Relaxed structures: P-3m1 Cs2PtC2(10-10) on Cm B4C(010)

4 cells of Cs2PtC2(10-10) on 3 of B4C(010), with [1-213] along [101]; the film is strained by +1.1% and −2.2% in the plane and +0.4% along its normal. The learned potential PET-MAD placed the film on the substrate, for up to three pairs of terminations. DFT then relaxed up to 6 Å on each side of the interface, with the rest of the substrate held and the rest of the film rigid, and the same atoms of each slab alone.

The interface (B216C94Cs40Pt20), relaxed in r2SCAN+rVV10:
370
Lattice="0.8306 7.6664 0 -15.1239 0 0 0 0 56" pbc="T T F"
B -13.189 0.155 6.82
B -8.148 0.155 6.82
B -3.107 0.155 6.82
B -13.478 1.666 7.069
B -8.437 1.666 7.069
B -3.396 1.666 7.069
B -14.651 0.518 7.449
B -9.61 0.518 7.449
B -4.569 0.518 7.449
B -12.177 6.344 7.562
B -7.136 6.344 7.562
B -2.095 6.344 7.562
B -12.078 1.214 7.913
B -7.037 1.214 7.913
B -1.996 1.214 7.913
C -12.891 2.494 8.214
C -7.85 2.494 8.214
C -2.809 2.494 8.214
C -10.808 0.466 8.305
C -5.767 0.466 8.305
C -0.726 0.466 8.305
B -12.223 3.897 8.369
B -7.181 3.897 8.369
B -2.14 3.897 8.369
C -13.074 5.29 8.366
C -8.033 5.29 8.366
C -2.992 5.29 8.366
B -10.648 6.657 8.358
B -5.606 6.657 8.358
B -0.565 6.657 8.358
B -9.688 5.214 8.479
B -4.647 5.214 8.479
B 0.395 5.214 8.479
B -10.693 4.025 9.242
B -5.651 4.025 9.242
B -0.61 4.025 9.242
B -12.159 6.535 9.314
B -7.118 6.535 9.314
B -2.076 6.535 9.314
B -10.07 1.012 9.663
B -5.028 1.012 9.663
B 0.013 1.012 9.663
B -13.561 1.953 9.653
B -8.519 1.953 9.653
B -3.478 1.953 9.653
B -12.161 4.85 9.822
B -7.12 4.85 9.822
B -2.079 4.85 9.822
B -10.693 5.741 9.83
B -5.651 5.741 9.83
B -0.61 5.741 9.83
B -13.591 0.205 10.2
B -8.549 0.205 10.2
B -3.508 0.205 10.2
B -10.067 2.73 10.184
B -5.026 2.73 10.184
B 0.015 2.73 10.184
B -10.089 0.014 11.11
B -5.047 0.014 11.11
B -0.006 0.014 11.11
B -12.58 1.423 11.09
B -7.539 1.423 11.09
B -2.498 1.423 11.09
C -10.943 1.492 11.09
C -5.902 1.492 11.09
C -0.86 1.492 11.09
B -13.555 2.927 11.106
B -8.513 2.927 11.106
B -3.472 2.927 11.106
C -12.891 4.367 11.148
C -7.85 4.367 11.148
C -2.809 4.367 11.148
B -13.966 5.31 11.15
B -8.925 5.31 11.15
B -3.884 5.31 11.15
C -9.975 6.282 11.139
C -4.933 6.282 11.139
C 0.108 6.282 11.139
B -13.594 0.189 12.017
B -8.553 0.189 12.017
B -3.511 0.189 12.017
B -10.053 2.734 12.008
B -5.011 2.734 12.008
B 0.03 2.734 12.008
B -10.044 1.016 12.544
B -5.003 1.016 12.544
B 0.039 1.016 12.544
B -13.588 1.923 12.531
B -8.547 1.923 12.531
B -3.506 1.923 12.531
B -12.149 4.849 12.467
B -7.108 4.849 12.467
B -2.067 4.849 12.467
B -10.652 5.756 12.481
B -5.611 5.756 12.481
B -0.57 5.756 12.481
B -10.658 4.022 12.995
B -5.617 4.022 12.995
B -0.575 4.022 12.995
B -12.158 6.567 13.004
B -7.117 6.567 13.004
B -2.075 6.567 13.004
C -10.776 0.557 13.904
C -5.735 0.557 13.904
C -0.693 0.557 13.904
B -11.865 1.486 13.904
B -6.824 1.486 13.904
B -1.782 1.486 13.904
C -12.928 2.435 13.904
C -7.887 2.435 13.904
C -2.846 2.435 13.904
B -12.188 3.832 13.904
B -7.147 3.832 13.904
B -2.106 3.832 13.904
C -13.044 5.339 13.904
B -9.655 5.252 13.904
C -8.003 5.339 13.904
B -4.614 5.252 13.904
C -2.962 5.339 13.904
B 0.427 5.252 13.904
B -10.62 6.772 13.904
B -5.578 6.772 13.904
B -0.537 6.772 13.904
B -10.658 4.022 14.813
B -5.617 4.022 14.813
B -0.575 4.022 14.813
B -12.158 6.567 14.804
B -7.117 6.567 14.804
B -2.075 6.567 14.804
B -10.044 1.016 15.263
B -5.003 1.016 15.263
B 0.039 1.016 15.263
B -13.588 1.923 15.277
B -8.547 1.923 15.277
B -3.506 1.923 15.277
B -12.149 4.849 15.34
B -7.108 4.849 15.34
B -2.067 4.849 15.34
B -10.652 5.756 15.326
B -5.611 5.756 15.326
B -0.57 5.756 15.326
B -13.594 0.189 15.791
B -8.553 0.189 15.791
B -3.511 0.189 15.791
B -10.053 2.734 15.799
B -5.011 2.734 15.799
B 0.03 2.734 15.799
B -12.591 1.418 16.7
B -7.55 1.418 16.7
B -2.509 1.418 16.7
C -10.939 1.506 16.7
C -5.897 1.506 16.7
C -0.856 1.506 16.7
B -13.556 2.938 16.7
B -8.514 2.938 16.7
B -3.473 2.938 16.7
C -12.881 4.39 16.7
C -7.84 4.39 16.7
C -2.799 4.39 16.7
B -13.97 5.319 16.7
B -8.929 5.319 16.7
B -3.888 5.319 16.7
C -9.992 6.268 16.7
C -4.951 6.268 16.7
C 0.09 6.268 16.7
B -9.252 7.665 16.7
B -4.211 7.665 16.7
B 0.83 7.665 16.7
B -13.594 0.189 17.608
B -8.553 0.189 17.608
B -3.511 0.189 17.608
B -10.053 2.734 17.6
B -5.011 2.734 17.6
B 0.03 2.734 17.6
B -10.044 1.016 18.136
B -5.003 1.016 18.136
B 0.039 1.016 18.136
B -13.588 1.923 18.122
B -8.547 1.923 18.122
B -3.506 1.923 18.122
B -12.149 4.849 18.059
B -7.108 4.849 18.059
B -2.067 4.849 18.059
B -10.652 5.756 18.073
B -5.611 5.756 18.073
B -0.57 5.756 18.073
B -10.658 4.022 18.587
B -5.617 4.022 18.587
B -0.575 4.022 18.587
B -12.158 6.567 18.595
B -7.117 6.567 18.595
B -2.075 6.567 18.595
C -10.804 0.54 19.453
C -5.764 0.544 19.451
C -0.724 0.541 19.452
B -11.885 1.476 19.472
B -6.849 1.478 19.472
B -1.807 1.478 19.472
C -12.919 2.456 19.472
C -7.88 2.46 19.471
C -2.836 2.463 19.466
B -12.187 3.848 19.505
B -7.146 3.851 19.506
B -2.104 3.852 19.502
C -13.043 5.339 19.512
B -9.651 5.259 19.514
C -8.002 5.341 19.514
B -4.609 5.263 19.513
C -2.961 5.343 19.511
B 0.433 5.261 19.514
B -10.627 6.761 19.501
B -5.584 6.763 19.5
B -0.543 6.762 19.501
B -10.66 4.043 20.413
B -5.616 4.049 20.41
B -0.577 4.046 20.41
B -12.166 6.559 20.422
B -7.122 6.562 20.421
B -2.083 6.564 20.419
B -10.046 1.007 20.762
B -5.005 1.024 20.754
B 0.029 1.009 20.761
B -13.623 1.899 20.782
B -8.58 1.899 20.782
B -3.535 1.909 20.777
B -12.179 4.854 20.963
B -7.129 4.857 20.963
B -2.092 4.859 20.958
B -10.621 5.777 20.956
B -5.575 5.788 20.958
B -0.54 5.78 20.959
B -13.634 0.187 21.341
B -8.587 0.191 21.337
B -3.55 0.198 21.332
B -10.044 2.701 21.294
B -5.002 2.711 21.282
B 0.036 2.703 21.283
B -2.554 1.386 22.138
B -10.096 0.045 22.219
B -5.071 0.068 22.211
B -0.024 0.053 22.225
B -12.638 1.372 22.157
C -10.99 1.425 22.244
B -7.597 1.379 22.16
C -5.951 1.449 22.237
C -0.914 1.438 22.223
B -13.599 2.808 22.26
B -8.549 2.806 22.261
B -3.507 2.817 22.267
C -12.9 4.303 22.343
C -2.8 4.32 22.339
C -7.832 4.298 22.36
C -9.902 6.301 22.39
C -4.869 6.328 22.395
C 0.154 6.314 22.412
B -14.129 5.046 22.84
B -9.079 5.028 22.849
B -4.034 5.064 22.838
B -10.126 2.521 23.041
B -0.058 2.533 23.021
B -5.097 2.567 23.02
B -1.603 4.249 23.233
B -11.694 4.261 23.243
B -6.586 4.293 23.193
B -10.556 5.447 23.473
B -5.471 5.499 23.537
B -0.448 5.463 23.534
B -5.13 4.01 23.85
B -10.238 3.965 23.881
B -0.147 3.975 23.872
Cs -2.839 0.414 25.314
Cs -12.984 2.248 25.776
Cs -7.311 2.406 25.845
Cs -9.562 6.726 26.271
C -12.808 6.38 27.714
Pt -14.946 0.142 27.766
C -12.059 5.364 27.811
C -1.242 1.436 27.875
C -2.249 2.205 27.912
Pt -3.653 3.526 27.884
C -4.896 4.991 27.874
Pt -10.909 3.815 27.967
C -5.644 6.008 27.961
C -9.764 2.26 28.102
C -8.982 1.275 28.218
Pt -6.876 7.476 28.156
Cs -0.304 4.645 28.598
Cs -4.559 0.535 29.474
Cs -12.075 0.784 29.648
Cs -7.803 4.327 29.601
Cs -0.98 1.063 31.118
Cs -12.005 4.879 31.137
Cs -4.224 4.685 31.165
Cs -8.474 0.878 31.346
C -11.658 0.408 32.839
C -4.096 0.408 32.839
Pt -12.984 1.811 32.836
Pt -5.422 1.811 32.836
C -14.304 3.216 32.835
C -6.742 3.216 32.835
C -7.461 4.242 32.839
C 0.101 4.242 32.839
Pt -8.787 5.644 32.836
Pt -1.226 5.644 32.836
C -10.107 7.049 32.835
C -2.545 7.049 32.835
Cs -9.919 2.666 34.47
Cs -2.357 2.666 34.47
Cs -13.285 6.5 34.47
Cs -5.723 6.5 34.47
Cs -13.943 2.883 36.101
Cs -6.381 2.883 36.101
Cs -9.746 6.716 36.101
Cs -2.184 6.716 36.101
C -8.84 1.299 37.735
C -1.278 1.299 37.735
C -9.559 2.325 37.739
C -1.998 2.325 37.739
Pt -10.886 3.727 37.736
Pt -3.324 3.727 37.736
C -12.205 5.133 37.735
C -4.644 5.133 37.735
C -12.925 6.158 37.739
C -5.363 6.158 37.739
Pt -14.251 7.561 37.736
Pt -6.689 7.561 37.736
Cs -12.017 0.75 39.37
Cs -4.455 0.75 39.37
Cs -7.821 4.583 39.37
Cs -0.259 4.583 39.37
Cs -8.479 0.966 41.001
Cs -0.917 0.966 41.001
Cs -11.845 4.799 41.001
Cs -4.283 4.799 41.001
C -11.658 0.408 42.639
C -4.096 0.408 42.639
Pt -12.984 1.811 42.636
Pt -5.422 1.811 42.636
C -14.304 3.216 42.635
C -6.742 3.216 42.635
C -7.461 4.242 42.639
C 0.101 4.242 42.639
Pt -8.787 5.644 42.636
Pt -1.226 5.644 42.636
C -10.107 7.049 42.635
C -2.545 7.049 42.635
Cs -9.919 2.666 44.27
Cs -2.357 2.666 44.27
Cs -13.285 6.5 44.27
Cs -5.723 6.5 44.27
Cs -13.88 2.899 45.843
Cs -6.318 2.899 45.843
Cs -9.684 6.732 45.843
Cs -2.122 6.732 45.843
C -9.045 1.713 47.548
C -1.483 1.713 47.548
C -9.873 2.663 47.524
C -2.311 2.663 47.524
C -12.411 5.546 47.548
C -4.848 5.546 47.548
C -13.238 6.496 47.524
C -5.676 6.496 47.524
Pt -7.781 0.269 47.566
Pt -0.219 0.269 47.566
Pt -11.147 4.102 47.566
Pt -3.585 4.102 47.566
Cs -11.928 0.717 49.106
Cs -4.366 0.717 49.106
Cs -7.732 4.551 49.106
Cs -0.17 4.551 49.106

The interface (B216C94Cs40Pt20), relaxed in r2SCAN+rVV10:
370
Lattice="0.8306 7.6664 0 -15.1239 0 0 0 0 56" pbc="T T F"
B -12.12 4.873 6.938
B -7.078 4.873 6.938
B -2.037 4.873 6.938
B -10.714 5.702 6.931
B -5.673 5.702 6.931
B -0.632 5.702 6.931
B -10.716 4.168 7.465
B -5.674 4.168 7.465
B -0.633 4.168 7.465
B -12.113 6.408 7.474
B -7.071 6.408 7.474
B -2.03 6.408 7.474
B -11.825 1.477 7.992
B -6.783 1.477 7.992
B -1.742 1.477 7.992
B -12.228 3.764 8.241
B -7.187 3.764 8.241
B -2.145 3.764 8.241
B -10.565 6.823 8.226
B -5.524 6.823 8.226
B -0.483 6.823 8.226
C -12.85 2.388 8.345
C -7.809 2.388 8.345
C -2.768 2.388 8.345
C -13.065 5.303 8.271
B -9.62 5.272 8.251
C -8.024 5.303 8.271
B -4.579 5.272 8.251
C -2.983 5.303 8.271
B 0.462 5.272 8.251
C -10.816 0.559 8.353
C -5.774 0.559 8.353
C -0.733 0.559 8.353
B -10.659 4.009 9.187
B -5.618 4.009 9.187
B -0.577 4.009 9.187
B -12.153 6.585 9.184
B -7.111 6.585 9.184
B -2.07 6.585 9.184
B -10.041 1.019 9.601
B -5 1.019 9.601
B 0.041 1.019 9.601
B -13.591 1.908 9.609
B -8.55 1.908 9.609
B -3.508 1.908 9.609
B -12.164 4.847 9.69
B -7.123 4.847 9.69
B -2.081 4.847 9.69
B -10.648 5.761 9.674
B -5.606 5.761 9.674
B -0.565 5.761 9.674
B -13.601 0.198 10.152
B -8.56 0.198 10.152
B -3.519 0.198 10.152
B -10.046 2.723 10.159
B -5.004 2.723 10.159
B 0.037 2.723 10.159
B -10.086 0.007 11.048
B -5.045 0.007 11.048
B -0.004 0.007 11.048
B -13.553 2.926 11.044
B -8.512 2.926 11.044
B -3.47 2.926 11.044
C -9.982 6.261 11.044
C -4.94 6.261 11.044
C 0.101 6.261 11.044
B -12.582 1.413 11.05
B -7.541 1.413 11.05
B -2.5 1.413 11.05
C -10.943 1.499 11.056
C -5.901 1.499 11.056
C -0.86 1.499 11.056
C -12.869 4.381 11.051
C -7.828 4.381 11.051
C -2.786 4.381 11.051
B -13.949 5.317 11.095
B -8.908 5.317 11.095
B -3.867 5.317 11.095
B -10.053 2.734 11.948
B -5.011 2.734 11.948
B 0.03 2.734 11.948
B -13.594 0.189 11.957
B -8.553 0.189 11.957
B -3.511 0.189 11.957
B -12.149 4.849 12.407
B -7.108 4.849 12.407
B -2.067 4.849 12.407
B -10.652 5.756 12.421
B -5.611 5.756 12.421
B -0.57 5.756 12.421
B -10.044 1.016 12.484
B -5.003 1.016 12.484
B 0.039 1.016 12.484
B -13.588 1.923 12.47
B -8.547 1.923 12.47
B -3.506 1.923 12.47
B -10.658 4.022 12.935
B -5.617 4.022 12.935
B -0.575 4.022 12.935
B -12.158 6.567 12.944
B -7.117 6.567 12.944
B -2.075 6.567 12.944
C -10.776 0.557 13.844
C -5.735 0.557 13.844
C -0.693 0.557 13.844
B -11.865 1.486 13.844
B -6.824 1.486 13.844
B -1.782 1.486 13.844
C -12.928 2.435 13.844
C -7.887 2.435 13.844
C -2.846 2.435 13.844
B -12.188 3.832 13.844
B -7.147 3.832 13.844
B -2.106 3.832 13.844
C -13.044 5.339 13.844
B -9.655 5.252 13.844
C -8.003 5.339 13.844
B -4.614 5.252 13.844
C -2.962 5.339 13.844
B 0.427 5.252 13.844
B -10.62 6.772 13.844
B -5.578 6.772 13.844
B -0.537 6.772 13.844
B -12.158 6.567 14.744
B -7.117 6.567 14.744
B -2.075 6.567 14.744
B -10.658 4.022 14.752
B -5.617 4.022 14.752
B -0.575 4.022 14.752
B -10.044 1.016 15.203
B -5.003 1.016 15.203
B 0.039 1.016 15.203
B -13.588 1.923 15.217
B -8.547 1.923 15.217
B -3.506 1.923 15.217
B -12.149 4.849 15.28
B -7.108 4.849 15.28
B -2.067 4.849 15.28
B -10.652 5.756 15.266
B -5.611 5.756 15.266
B -0.57 5.756 15.266
B -13.594 0.189 15.731
B -8.553 0.189 15.731
B -3.511 0.189 15.731
B -10.053 2.734 15.739
B -5.011 2.734 15.739
B 0.03 2.734 15.739
B -12.591 1.418 16.639
B -7.55 1.418 16.639
B -2.509 1.418 16.639
C -10.939 1.506 16.639
C -5.897 1.506 16.639
C -0.856 1.506 16.639
B -13.556 2.938 16.639
B -8.514 2.938 16.639
B -3.473 2.938 16.639
C -12.881 4.39 16.639
C -7.84 4.39 16.639
C -2.799 4.39 16.639
B -13.97 5.319 16.639
B -8.929 5.319 16.639
B -3.888 5.319 16.639
C -9.992 6.268 16.639
C -4.951 6.268 16.639
C 0.09 6.268 16.639
B -9.252 7.665 16.639
B -4.211 7.665 16.639
B 0.83 7.665 16.639
B -13.594 0.189 17.548
B -8.553 0.189 17.548
B -3.511 0.189 17.548
B -10.053 2.734 17.54
B -5.011 2.734 17.54
B 0.03 2.734 17.54
B -12.149 4.849 17.999
B -7.108 4.849 17.999
B -2.067 4.849 17.999
B -10.652 5.756 18.013
B -5.611 5.756 18.013
B -0.57 5.756 18.013
B -10.044 1.016 18.076
B -5.003 1.016 18.076
B 0.039 1.016 18.076
B -13.588 1.923 18.062
B -8.547 1.923 18.062
B -3.506 1.923 18.062
B -10.658 4.022 18.527
B -5.617 4.022 18.527
B -0.575 4.022 18.527
B -12.158 6.567 18.535
B -7.117 6.567 18.535
B -2.075 6.567 18.535
C -10.776 0.555 19.435
C -5.738 0.555 19.431
C -0.697 0.552 19.429
B -11.869 1.487 19.426
B -6.829 1.488 19.423
B -1.785 1.487 19.421
C -12.929 2.443 19.435
C -7.889 2.445 19.439
C -2.845 2.445 19.431
B -12.19 3.845 19.445
B -7.149 3.847 19.443
B -2.106 3.846 19.442
B 0.429 5.249 19.446
C -13.046 5.341 19.432
B -9.654 5.253 19.444
C -8.005 5.345 19.431
B -4.612 5.253 19.446
C -2.963 5.345 19.432
B -10.623 6.76 19.445
B -5.582 6.761 19.445
B -0.541 6.759 19.443
B -10.663 4.038 20.335
B -5.623 4.038 20.334
B -0.58 4.033 20.335
B -12.159 6.542 20.323
B -7.114 6.547 20.324
B -2.074 6.546 20.32
B -10.05 1.003 20.793
B -5.008 1.001 20.784
B 0.036 1 20.779
B -13.577 1.925 20.804
B -8.535 1.929 20.813
B -3.499 1.925 20.794
B -12.156 4.851 20.914
B -7.119 4.853 20.911
B -2.073 4.853 20.908
B -10.65 5.745 20.903
B -5.61 5.741 20.903
B -0.568 5.741 20.901
B -13.58 0.17 21.286
B -8.538 0.178 21.299
B -3.499 0.179 21.282
B 0.014 2.74 21.316
B -10.071 2.755 21.324
B -5.025 2.755 21.311
C -0.864 1.476 22.148
B -12.57 1.414 22.179
B -7.514 1.416 22.193
B -2.477 1.408 22.162
C -10.953 1.483 22.17
C -5.9 1.483 22.164
C -12.922 4.404 22.19
C -7.872 4.413 22.192
C -2.84 4.407 22.178
C -9.997 6.218 22.243
C -4.934 6.205 22.233
C 0.106 6.215 22.225
B -9.288 7.546 22.234
B -4.236 7.543 22.24
B 0.791 7.56 22.234
B -13.508 2.996 22.274
B -8.455 3.008 22.266
B -3.417 2.995 22.255
B -13.949 5.323 22.536
B -8.916 5.329 22.498
B -3.845 5.338 22.562
B -13.642 0.293 23.024
B -8.586 0.277 23.036
B -3.521 0.259 23.028
B -9.999 2.586 23.045
B -4.953 2.575 23.043
B 0.044 2.588 23.047
B -10.003 1.048 23.496
B -4.968 1.043 23.493
B 0.061 1.046 23.507
B -13.615 1.818 23.53
B -8.585 1.826 23.527
B -3.526 1.813 23.491
Cs -6.795 4.457 25.406
Cs -10.691 6.877 25.746
Cs 0.284 4.157 25.898
Cs -2.766 7.199 26.279
Pt -8.302 0.567 27.735
C -9.564 2.008 27.724
Pt -0.66 0.627 27.794
C -1.892 2.103 27.787
C -10.382 2.969 27.825
C -6.164 6.825 27.836
C -2.737 3.042 27.856
C -13.732 6.81 27.861
Pt -11.658 4.394 27.977
Pt -4.023 4.466 27.973
C -12.927 5.842 27.979
C -5.313 5.897 27.961
Cs -12.732 1.358 29.352
Cs -5.307 1.545 29.351
Cs -8.516 5.211 29.359
Cs -0.925 5.254 29.512
Cs -9.207 1.706 31.035
Cs -1.643 1.714 31.057
Cs -12.512 5.527 31.175
Cs -5.005 5.599 31.157
C -11.632 0.178 32.715
C -4.07 0.178 32.715
C -12.352 1.204 32.719
C -4.79 1.204 32.719
Pt -13.678 2.606 32.716
Pt -6.116 2.606 32.716
C -7.436 4.011 32.715
C 0.126 4.011 32.715
C -8.156 5.037 32.719
C -0.594 5.037 32.719
Pt -9.482 6.439 32.716
Pt -1.92 6.439 32.716
Cs -10.614 3.462 34.349
Cs -3.052 3.462 34.349
Cs -13.979 7.295 34.349
Cs -6.417 7.295 34.349
Cs -14.637 3.678 35.98
Cs -7.075 3.678 35.98
Cs -10.441 7.511 35.98
Cs -2.879 7.511 35.98
Pt -8.214 0.69 37.616
Pt -0.652 0.69 37.616
C -9.534 2.095 37.615
C -1.972 2.095 37.615
C -10.254 3.12 37.619
C -2.692 3.12 37.619
Pt -11.58 4.523 37.616
Pt -4.018 4.523 37.616
C -12.9 5.928 37.615
C -5.338 5.928 37.615
C -13.619 6.954 37.619
C -6.057 6.954 37.619
Cs -12.712 1.545 39.249
Cs -5.15 1.545 39.249
Cs -8.515 5.378 39.249
Cs -0.953 5.378 39.249
Cs -9.173 1.761 40.88
Cs -1.611 1.761 40.88
Cs -12.539 5.595 40.88
Cs -4.977 5.595 40.88
C -11.632 0.178 42.515
C -4.07 0.178 42.515
C -12.352 1.204 42.519
C -4.79 1.204 42.519
Pt -13.678 2.606 42.516
Pt -6.116 2.606 42.516
C -7.436 4.011 42.515
C 0.126 4.011 42.515
C -8.156 5.037 42.519
C -0.594 5.037 42.519
Pt -9.482 6.439 42.516
Pt -1.92 6.439 42.516
Cs -10.614 3.462 44.15
Cs -3.052 3.462 44.15
Cs -13.979 7.295 44.15
Cs -6.417 7.295 44.15
Cs -14.575 3.695 45.722
Cs -7.013 3.695 45.722
Cs -10.378 7.528 45.722
Cs -2.816 7.528 45.722
Pt -8.475 1.064 47.446
Pt -0.913 1.064 47.446
C -9.739 2.508 47.428
C -2.177 2.508 47.428
C -10.567 3.458 47.404
C -3.005 3.458 47.404
Pt -11.841 4.897 47.446
Pt -4.279 4.897 47.446
C -13.105 6.341 47.428
C -5.543 6.341 47.428
C -13.932 7.291 47.404
C -6.371 7.291 47.404
Cs -12.622 1.513 48.986
Cs -5.06 1.513 48.986
Cs -8.426 5.346 48.986
Cs -0.864 5.346 48.986
